Relaxed structures: P4/mmm PdHg(110) on P4mm PbTiO3(100)

1 cell of PdHg(110) on 1 of PbTiO3(100), with [001] along [010]; the film is strained by +2.8% and −3.5% in the plane and +0.8% along its normal. The learned potential PET-MAD placed the film on the substrate, for up to three pairs of terminations. DFT then relaxed up to 6 Å on each side of the interface, with the rest of the substrate held and the rest of the film rigid, and the same atoms of each slab alone.

The strained slab of P4/mmm PdHg(110) alone (6 Hg and 6 Pd atoms), relaxed in r2SCAN+rVV10:
12
Lattice="3.8953 0 0 0 4.1329 0 0 0 25.6" pbc="T T F"
Hg 1.888 0.313 7.189
Pd 3.835 2.379 7.611
Pd 3.836 0.313 9.616
Hg 1.888 2.379 9.566
Hg 1.89 0.312 11.73
Pd 3.837 2.379 11.704
Pd 3.84 0.313 13.872
Hg 1.892 2.379 13.875
Hg 1.89 0.312 16.015
Pd 3.836 2.379 16.011
Pd 3.836 0.314 18.003
Hg 1.889 2.38 18.391

The interface (6 Hg, 15 O, 5 Pb, 6 Pd and 5 Ti atoms), relaxed in r2SCAN+rVV10:
37
Lattice="3.8953 0 0 0 4.1329 0 0 0 44.8" pbc="T T F"
O 0.003 2.51 6.798
O 1.948 0.468 6.908
Ti 1.946 2.236 6.987
Pb 0 0.076 8.651
O 1.948 2.512 8.796
O 1.946 0.462 10.762
Ti 1.941 2.227 10.782
O 0.001 2.549 10.759
Pb 0 0.016 12.695
O 1.948 2.542 12.695
O 1.948 0.443 14.643
Ti 1.948 2.231 14.643
O 0 2.542 14.643
Pb 0 0.016 16.591
O 1.948 2.542 16.591
O 1.948 0.443 18.538
Ti 1.948 2.231 18.538
O 0 2.542 18.538
O 1.948 2.55 20.477
Pb 0.001 4.128 20.464
O 0 2.558 22.441
O 1.947 0.431 22.455
Ti 1.949 2.209 22.454
O 1.948 2.577 24.326
Pb 0.002 3.981 24.352
Hg 1.951 2.042 26.859
Pd 0.003 4.116 27.18
Pd 0.004 2.045 29.157
Hg 1.951 4.107 29.172
Hg 1.952 2.038 31.309
Pd 0.004 4.105 31.271
Pd 0.005 2.037 33.441
Hg 1.952 4.103 33.444
Hg 1.95 2.036 35.583
Pd 0.001 4.103 35.579
Pd 0.002 2.039 37.571
Hg 1.95 4.104 37.96
